Crystal record: ScRu3Sn2 (P-3m1)

The starting structure is a guess, made by putting other elements into another crystal's structure, and relaxing or resizing it with learned potentials.

We optimised the atoms and lattice with plane-wave r2SCAN in our DFT code, keeping the symmetry. We then ran the hybrid HSE06 (our DFT code) on the result. For comparison we relaxed it with PBEsol (our DFT code) and the machine-learned potential MACE-MPA-0.

Computing times, on virtual CPUs of a shared AMD EPYC server
Method | k-points | One run
r2SCAN (our DFT code) | 8×8×3 | 53 s on 1 CPU
r2SCAN (VASP) | 8×8×3 | not given
PBEsol (our DFT code) | 8×8×3 | 24 s on 1 CPU
r2SCAN (our DFT code, second run) | 8×8×3 | 29 s on 1 CPU
HSE06 (our DFT code) | 8×8×3 | 44 s on 8 CPUs
MACE-MPA-0 | n/a | under 1 s on 1 CPU
PBEsol+DMFT (w2dynamics) | 8×8×4 | not given
One run is the wall time to compute the 12-atom cell from scratch, at fixed geometry with those k-points, plus any analysis of its bands, orbitals and charges, which differs between methods. DMFT's k-points and times are for primitive cells, which can have fewer atoms, and one run covers its bands and all the iterations of its loop.

HSE06 tends to make a metal's bands too wide and its moments too large, so a GGA is often nearer to measurement. The density of states is a broadened average over interpolated bands, and can be 20% or more from the value at the Fermi level itself.

The crystal is trigonal (P-3m1). Its primitive cell in POSCAR format:
ScRu3Sn2
1.0
4.5155 0 0
-2.2578 3.9106 0
0 0 11.0423
Sc Ru Sn
2 6 4
Direct
0.3333 0.6667 0.1666
0.6667 0.3333 0.8334
0 0 0.2561
0 0 0.7439
0.3333 0.6667 0.4232
0.6667 0.3333 0.5768
0.3333 0.6667 0.9183
0.6667 0.3333 0.0817
0 0 0
0 0 0.5
0.3333 0.6667 0.6755
0.6667 0.3333 0.3245

Property | Method and value
Formation energy (eV/atom) | r2SCAN gives −0.455, PBEsol gives −0.431, MACE-MPA-0 gives −0.418
Volume per atom (Å³) | r2SCAN gives 16.25, PBEsol gives 16.00, MACE-MPA-0 gives 16.57
Bulk modulus (GPa) | PBEsol gives 193, MACE-MPA-0 gives 182
Density of states within 0.4 eV of E_F (states/eV per atom) | r2SCAN gives 0.42, HSE06 gives 0.24, PBEsol gives 0.50
Shear modulus (GPa) | PBEsol gives 101, MACE-MPA-0 gives 87
Debye temperature from elasticity (K) | PBEsol gives 415, MACE-MPA-0 gives 389
Highest phonon at Γ (cm⁻¹) | PBEsol gives 257, MACE-MPA-0 gives 242

It has no band gap in r2SCAN, and the states at the Fermi level are mainly Ru d. It has none in HSE06 either. Dynamical mean-field theory (PBEsol+DMFT in w2dynamics; U = 4.7 eV and J = 0.62 eV on Ru d) describes the paramagnet at 600 K. Such results depend on U and J. The paramagnet is a Fermi liquid. It has a mass enhancement of 1.1 and no large unscreened d moment.

At 0 K, PBEsol finds no imaginary vibration at the zone centre.